Relaxed structures from a DFT study of interstitial H at the P core of the 90° Shockley partial in InP (F-43m)

They can include metastable forms and reference structures, such as a clean host or a free molecule. Learned potentials proposed many of the starting structures, and made any amorphous part.

The defect in the dipole's cell (HIn288P288, net moment 1 μB), relaxed in r2SCAN:
577
Lattice="20.4103 -20.5032 0.021 22.9027 20.5032 -0.0398 0 0 16.707" pbc="T T T"
P 11.414 -10.679 0.013
In 21.091 -9.824 0.004
P 21.132 -7.267 0.008
P 28.303 -7.262 0.01
In 8.951 -6.363 0.012
In 23.541 -6.403 0.007
In 30.701 -6.425 0.027
P 37.718 -3.955 0.008
P 30.778 -3.864 0.018
P 8.852 -3.81 0.012
P 23.675 -3.846 0.01
In 3.967 -2.974 0.001
In 18.925 -2.992 0.003
In 26.076 -2.965 0.005
P 19.35 -0.458 -0.003
In 8.184 0.409 0.034
P 36.917 2.928 0.013
P 22.06 2.984 -0.004
In 17.37 3.895 0
In 24.474 3.86 -0.002
In 39.322 3.854 -0.02
P 31.873 6.342 0.015
P 17.438 6.438 0.007
P 24.588 6.418 -0.004
In 34.302 7.24 -0.018
In 19.828 7.276 -0.002
In 26.999 7.279 0.009
P 12.645 9.79 -0.012
P 19.841 9.826 0.003
P 27.047 9.836 -0.009
In 15.04 10.619 0.031
In 22.233 10.692 -0.011
In 29.465 10.695 0.002
P 22.185 13.249 -0.02
P 29.439 13.254 -0.021
In 17.398 14.004 -0.002
In 24.587 14.107 -0.026
In 19.655 17.483 -0.029
P 3.538 -0.438 0.063
P 15.01 13.165 0.083
In 14.538 0.592 0.2
In 31.766 3.765 0.165
In 33.189 -3.139 0.294
P 33.944 -0.676 0.926
In 12.049 0.597 1.466
P 36.022 -0.662 1.752
P 12.751 -3.72 1.929
In 12.672 -6.297 2.028
P 30.003 -0.483 2.014
In 40.881 0.446 2.046
P 11.417 3.039 2.016
In 6.753 3.899 2.032
In 13.779 3.94 2.05
In 9.062 7.283 2.033
In 23.237 17.509 2.047
P 22.866 20.056 2.048
P 17.642 -17.51 2.096
In 20.049 -16.644 2.096
P 19.914 -14.092 2.09
P 27.08 -14.058 2.068
In 15.031 -13.267 2.091
In 22.322 -13.237 2.091
P 15.034 -10.689 2.089
P 22.287 -10.682 2.09
P 29.445 -10.679 2.082
In 31.856 -9.901 2.092
In 10.213 -9.763 2.107
In 17.463 -9.825 2.094
In 24.687 -9.818 2.093
P 31.844 -7.364 2.096
P 17.513 -7.261 2.102
P 24.721 -7.264 2.093
P 10.231 -7.178 2.096
In 19.94 -6.409 2.098
In 27.122 -6.417 2.093
P 27.224 -3.86 2.086
P 5.225 -3.811 2.101
P 20.086 -3.85 2.107
In 36.53 -3.172 2.106
In 22.509 -2.974 2.096
In 29.621 -3.029 2.099
In 7.648 -2.91 2.138
In 15.278 -2.93 2.062
P 15.897 -0.444 2.121
P 22.881 -0.43 2.095
In 4.787 0.435 2.128
In 18.27 0.419 2.115
In 25.302 0.449 2.051
P 4.39 2.979 2.07
P 18.499 2.976 2.088
P 25.681 2.995 2.082
In 35.542 3.722 2.075
In 20.89 3.848 2.091
In 28.129 3.837 2.092
P 35.505 6.316 2.058
P 20.999 6.405 2.088
P 28.229 6.404 2.085
P 13.835 6.474 2.085
In 30.665 7.24 2.115
In 16.241 7.256 2.095
In 23.395 7.28 2.087
P 16.244 9.8 2.115
P 23.433 9.839 2.08
P 30.704 9.821 2.082
In 18.635 10.65 2.094
In 25.84 10.705 2.079
P 18.593 13.2 2.095
P 25.811 13.265 2.067
In 20.975 14.079 2.074
In 28.226 14.134 2.07
P 20.853 16.635 2.058
In 34.232 -6.568 2.225
P 33.025 2.87 2.24
P 7.239 -0.373 2.252
P 34.184 -4.035 2.414
In 32.321 0.395 2.615
P 12.313 -0.419 3.856
In 37.108 0.414 3.973
P 13.859 -7.184 4.15
In 11.644 -2.883 4.088
P 39.586 -0.442 4.05
In 28.819 0.419 4.062
P 14.913 2.97 4.123
P 36.852 2.961 4.136
P 7.871 3.107 4.143
In 39.291 3.838 4.125
In 10.261 3.941 4.115
P 10.252 6.483 4.124
P 29.509 13.319 4.149
P 24.447 16.65 4.14
In 19.651 17.52 4.13
P 21.234 -17.517 4.183
In 23.633 -16.657 4.185
P 16.276 -14.106 4.173
P 23.507 -14.104 4.18
In 18.699 -13.246 4.176
In 25.902 -13.247 4.175
P 11.419 -10.679 4.186
P 18.677 -10.687 4.177
P 25.854 -10.696 4.179
In 28.251 -9.869 4.175
In 13.833 -9.766 4.168
In 21.092 -9.83 4.179
P 21.14 -7.273 4.18
P 28.249 -7.328 4.182
In 30.662 -6.592 4.191
In 16.31 -6.366 4.186
In 23.546 -6.403 4.179
In 9.03 -6.233 4.187
P 30.636 -4.069 4.171
P 37.722 -3.921 4.205
P 16.425 -3.805 4.196
P 23.684 -3.847 4.178
P 9.066 -3.629 4.196
In 3.945 -2.984 4.18
In 18.892 -2.97 4.191
In 26.09 -2.985 4.173
P 3.549 -0.443 4.175
P 26.428 -0.436 4.156
In 1.149 0.437 4.153
In 14.709 0.398 4.197
In 21.753 0.436 4.212
P 29.343 2.948 4.187
P 22.071 2.986 4.178
In 17.301 3.824 4.166
In 24.484 3.865 4.168
P 17.403 6.382 4.182
P 24.606 6.426 4.17
P 31.874 6.35 4.222
In 19.796 7.242 4.175
In 34.304 7.239 4.15
In 12.649 7.287 4.173
In 27.022 7.293 4.167
P 12.639 9.826 4.179
P 19.828 9.797 4.177
P 27.075 9.86 4.161
In 15.051 10.6 4.214
In 22.219 10.676 4.168
In 29.497 10.739 4.16
P 22.178 13.232 4.161
In 17.401 14.028 4.188
In 24.577 14.097 4.153
P 19.332 -0.437 4.254
In 31.834 3.769 4.312
P 15.035 13.137 4.267
In 8.361 0.591 4.381
In 32.928 -3.137 4.476
P 32.248 -0.642 5.107
In 10.844 0.59 5.655
P 30.183 -0.627 5.969
P 36.151 -0.507 6.113
In 40.831 0.431 6.142
In 29.59 -3.123 6.25
P 11.425 3.039 6.179
In 13.815 3.857 6.227
In 28.114 3.857 6.242
P 13.829 6.413 6.244
P 35.557 6.405 6.238
In 9.065 7.281 6.226
In 25.836 10.692 6.245
P 25.803 13.249 6.239
In 20.976 14.091 6.245
In 28.215 14.116 6.228
P 20.847 16.65 6.221
In 23.231 17.525 6.223
P 22.86 20.074 6.191
P 17.6 -17.519 6.257
In 20.02 -16.66 6.265
P 19.904 -14.103 6.267
P 27.081 -14.062 6.278
In 15.073 -13.219 6.26
In 22.314 -13.248 6.269
P 15.054 -10.654 6.251
P 22.278 -10.69 6.27
P 29.449 -10.676 6.267
In 31.854 -9.876 6.294
In 10.214 -9.758 6.269
In 17.483 -9.812 6.263
In 24.678 -9.826 6.264
P 17.531 -7.254 6.259
P 24.71 -7.272 6.271
P 31.845 -7.335 6.305
P 10.23 -7.175 6.272
In 19.957 -6.404 6.267
In 27.113 -6.445 6.274
In 12.672 -6.297 6.262
P 27.195 -3.891 6.273
P 5.205 -3.837 6.258
P 20.107 -3.849 6.264
P 12.739 -3.716 6.27
In 36.515 -3.058 6.265
In 22.532 -2.978 6.272
In 7.617 -2.917 6.262
In 15.245 -2.914 6.307
P 6.995 -0.431 6.316
P 22.947 -0.438 6.28
In 4.63 0.429 6.298
In 18.1 0.429 6.326
In 25.355 0.457 6.274
P 4.383 2.985 6.259
P 18.468 2.973 6.262
P 25.677 3.006 6.261
In 20.869 3.84 6.256
In 35.642 3.844 6.262
In 6.757 3.892 6.26
P 20.991 6.399 6.262
P 28.224 6.419 6.257
In 16.226 7.234 6.273
In 23.39 7.273 6.252
In 30.652 7.276 6.278
P 16.244 9.781 6.298
P 23.429 9.831 6.255
P 30.697 9.848 6.255
In 18.634 10.637 6.266
P 18.602 13.188 6.264
In 34.239 -6.537 6.363
P 15.643 -0.377 6.426
P 33.225 2.929 6.385
P 34.198 -3.992 6.47
In 33.863 0.446 6.772
P 10.573 -0.434 8.03
In 29.143 0.422 8.237
In 37.375 0.399 8.153
In 25.895 -13.196 8.35
In 13.847 -9.794 8.346
P 13.896 -7.227 8.326
P 37.71 -3.941 8.336
P 16.485 -3.842 8.35
In 11.271 -2.9 8.261
P 39.76 -0.456 8.272
P 26.651 -0.431 8.283
In 21.763 0.436 8.346
P 36.873 2.935 8.335
P 7.93 2.984 8.326
P 22.05 2.987 8.347
P 29.38 2.977 8.308
P 14.993 3.106 8.34
In 10.289 3.897 8.28
In 24.457 3.869 8.332
In 39.292 3.852 8.318
P 10.25 6.444 8.307
P 24.588 6.424 8.346
In 12.651 7.252 8.332
In 27.003 7.278 8.338
In 34.301 7.265 8.319
P 12.644 9.794 8.348
P 27.046 9.837 8.339
In 22.233 10.695 8.343
In 29.457 10.713 8.33
P 22.187 13.251 8.336
P 29.437 13.267 8.327
In 17.396 14.014 8.344
In 24.588 14.11 8.328
P 24.461 16.665 8.312
In 19.65 17.49 8.314
P 21.219 -17.52 8.354
In 23.616 -16.654 8.361
P 16.284 -14.091 8.351
P 23.511 -14.095 8.358
In 18.706 -13.235 8.357
P 11.417 -10.659 8.363
P 18.678 -10.675 8.357
P 25.874 -10.647 8.355
In 21.094 -9.82 8.359
In 28.278 -9.812 8.353
P 21.142 -7.261 8.361
P 28.307 -7.257 8.365
In 8.953 -6.359 8.363
In 16.338 -6.394 8.352
In 23.553 -6.396 8.363
In 30.709 -6.425 8.385
P 30.787 -3.859 8.375
P 8.853 -3.807 8.367
P 23.704 -3.835 8.362
In 3.969 -2.973 8.356
In 18.931 -2.987 8.359
In 26.115 -2.962 8.364
P 19.358 -0.454 8.354
P 3.538 -0.437 8.419
In 1.115 0.429 8.354
In 8.185 0.41 8.389
In 31.858 3.784 8.382
In 17.367 3.898 8.356
P 17.436 6.44 8.363
P 31.876 6.37 8.364
In 19.825 7.279 8.352
P 19.842 9.828 8.358
In 15.043 10.613 8.382
P 15.014 13.159 8.429
In 33.195 -3.091 8.625
In 14.534 0.595 8.557
P 33.97 -0.612 9.192
In 12.047 0.599 9.822
P 36.027 -0.649 10.068
P 12.754 -3.715 10.282
P 17.628 -17.51 10.432
In 20.039 -16.646 10.444
P 19.914 -14.092 10.444
P 27.081 -14.055 10.423
In 15.05 -13.253 10.441
In 22.322 -13.236 10.445
P 15.04 -10.678 10.442
P 22.289 -10.68 10.444
P 29.446 -10.673 10.438
In 17.471 -9.818 10.447
In 24.69 -9.813 10.447
P 24.729 -7.258 10.448
In 12.676 -6.291 10.381
In 36.532 -3.165 10.438
In 22.53 -2.969 10.447
In 15.28 -2.927 10.415
P 30.103 -0.483 10.399
P 22.949 -0.428 10.426
In 25.398 0.432 10.371
In 40.857 0.443 10.387
P 4.391 2.98 10.424
P 11.418 3.041 10.371
P 18.498 2.979 10.442
P 25.659 2.99 10.411
In 28.083 3.831 10.379
In 35.555 3.761 10.415
In 6.754 3.901 10.386
In 13.779 3.942 10.405
In 20.888 3.852 10.444
P 35.519 6.342 10.393
P 20.999 6.408 10.442
P 28.229 6.402 10.42
P 13.835 6.476 10.44
In 9.063 7.288 10.388
In 23.395 7.282 10.437
In 30.639 7.32 10.41
P 23.434 9.841 10.434
P 30.695 9.876 10.424
In 18.633 10.654 10.446
In 25.84 10.707 10.427
P 18.59 13.205 10.442
P 25.812 13.266 10.42
In 20.972 14.084 10.426
In 28.226 14.135 10.424
P 20.845 16.64 10.405
In 23.23 17.512 10.398
P 22.849 20.058 10.396
In 31.854 -9.888 10.45
In 10.222 -9.75 10.457
P 17.521 -7.254 10.455
P 31.84 -7.35 10.462
P 10.233 -7.168 10.451
In 19.95 -6.403 10.451
In 27.13 -6.407 10.451
P 5.225 -3.81 10.457
P 20.103 -3.843 10.458
P 27.25 -3.849 10.451
In 29.656 -3.026 10.478
In 7.648 -2.909 10.493
P 15.899 -0.441 10.474
In 4.786 0.435 10.484
In 18.27 0.423 10.467
P 33.036 2.89 10.535
In 16.24 7.259 10.451
P 16.243 9.804 10.471
In 34.233 -6.562 10.562
P 7.239 -0.373 10.607
P 34.193 -4.031 10.724
In 32.463 0.38 11.001
P 12.314 -0.418 12.211
In 31.504 4.036 12.157
In 37.082 0.394 12.321
In 11.644 -2.882 12.442
P 39.573 -0.442 12.401
P 21.229 -17.517 12.531
In 23.63 -16.655 12.536
P 16.276 -14.11 12.527
P 23.508 -14.101 12.533
In 18.7 -13.247 12.531
In 25.903 -13.241 12.529
P 11.421 -10.672 12.541
P 18.678 -10.688 12.531
P 25.859 -10.689 12.533
In 28.256 -9.853 12.531
In 13.839 -9.761 12.522
In 21.094 -9.829 12.533
P 21.145 -7.271 12.534
P 28.26 -7.311 12.541
P 13.861 -7.18 12.503
In 16.314 -6.364 12.538
In 23.552 -6.399 12.535
In 9.031 -6.232 12.544
P 37.717 -3.921 12.546
P 16.43 -3.802 12.547
P 23.697 -3.843 12.533
In 3.941 -2.985 12.534
In 18.897 -2.968 12.537
In 26.107 -2.98 12.541
P 3.541 -0.444 12.526
P 26.469 -0.431 12.51
In 1.138 0.436 12.502
In 21.779 0.432 12.537
In 28.897 0.357 12.482
P 36.855 2.948 12.467
P 14.915 2.971 12.477
P 22.075 2.985 12.525
P 29.244 2.953 12.519
P 7.871 3.108 12.497
In 17.304 3.827 12.522
In 39.299 3.832 12.473
In 10.261 3.943 12.469
In 24.487 3.859 12.52
P 17.404 6.385 12.537
P 24.606 6.421 12.517
P 10.252 6.485 12.477
In 19.797 7.245 12.53
In 34.347 7.249 12.491
In 12.649 7.291 12.527
In 27.018 7.293 12.505
P 12.638 9.83 12.533
P 19.827 9.8 12.53
P 27.074 9.858 12.511
In 22.219 10.677 12.522
In 29.49 10.746 12.524
P 22.175 13.234 12.513
P 29.508 13.323 12.507
In 17.396 14.029 12.535
In 24.575 14.097 12.507
P 24.441 16.651 12.491
In 19.644 17.52 12.481
In 30.666 -6.54 12.556
P 30.684 -4.017 12.561
P 9.066 -3.628 12.551
P 19.351 -0.436 12.594
In 14.71 0.399 12.551
P 31.858 6.479 12.555
In 15.048 10.61 12.567
P 15.027 13.148 12.616
In 8.361 0.592 12.735
In 33.005 -3.078 12.79
P 32.376 -0.633 13.379
H 32.733 2.743 13.819
In 10.843 0.591 14.009
P 30.205 -0.536 14.47
P 36.246 -0.542 14.514
In 40.821 0.426 14.497
P 11.426 3.04 14.532
P 22.854 20.074 14.543
P 17.601 -17.522 14.611
In 20.021 -16.662 14.617
P 19.903 -14.104 14.622
P 27.08 -14.061 14.63
In 15.074 -13.224 14.615
In 22.313 -13.247 14.622
P 15.051 -10.659 14.605
P 22.281 -10.689 14.624
P 29.449 -10.674 14.62
In 31.852 -9.869 14.645
In 10.217 -9.763 14.632
In 17.481 -9.815 14.616
In 24.681 -9.82 14.618
P 17.528 -7.258 14.611
P 24.716 -7.266 14.626
P 10.231 -7.179 14.628
In 19.954 -6.406 14.619
In 27.118 -6.422 14.63
In 12.672 -6.299 14.616
P 20.101 -3.852 14.614
P 27.219 -3.871 14.641
P 5.204 -3.84 14.612
P 12.74 -3.717 14.623
In 36.537 -3.092 14.636
In 22.524 -2.981 14.619
In 29.604 -3.017 14.615
In 7.615 -2.918 14.616
P 22.933 -0.441 14.621
In 4.626 0.428 14.648
In 25.34 0.448 14.617
P 4.381 2.985 14.61
P 18.475 2.972 14.614
P 25.672 2.999 14.615
In 20.879 3.835 14.61
In 35.748 3.83 14.621
In 6.754 3.892 14.612
In 13.816 3.857 14.58
In 28.094 3.882 14.631
P 13.83 6.413 14.596
P 20.995 6.396 14.614
P 28.204 6.434 14.613
P 35.554 6.385 14.593
In 16.226 7.24 14.627
In 9.064 7.283 14.578
In 23.395 7.267 14.607
P 23.43 9.827 14.607
P 30.696 9.85 14.616
In 18.633 10.64 14.618
In 25.837 10.687 14.602
P 18.597 13.19 14.615
P 25.802 13.246 14.592
In 20.972 14.091 14.598
In 28.214 14.112 14.589
P 20.84 16.65 14.574
In 23.226 17.524 14.576
P 31.846 -7.33 14.658
In 34.238 -6.525 14.719
In 15.246 -2.914 14.657
P 6.993 -0.432 14.668
In 18.11 0.427 14.668
In 30.621 7.283 14.674
P 16.241 9.787 14.651
P 34.203 -3.986 14.825
P 15.65 -0.378 14.775
P 33.411 2.782 15.074
In 33.934 0.257 15.179
P 10.572 -0.436 16.383
In 11.271 -2.902 16.614
P 39.785 -0.462 16.648
In 28.977 0.4 16.562
In 37.405 0.391 16.562
In 10.288 3.896 16.632
P 21.218 -17.521 16.708
In 23.616 -16.655 16.714
P 16.281 -14.092 16.709
P 23.51 -14.097 16.711
In 18.704 -13.236 16.711
In 25.894 -13.197 16.703
P 18.674 -10.677 16.711
P 25.872 -10.649 16.708
In 13.841 -9.803 16.702
In 28.276 -9.814 16.705
P 13.891 -7.235 16.68
In 16.333 -6.399 16.705
P 16.48 -3.846 16.702
P 26.506 -0.433 16.692
In 1.115 0.429 16.704
In 21.752 0.435 16.692
P 7.929 2.983 16.677
P 29.324 2.961 16.688
P 14.995 3.104 16.693
P 10.25 6.443 16.658
In 12.651 7.249 16.683
P 24.46 16.663 16.663
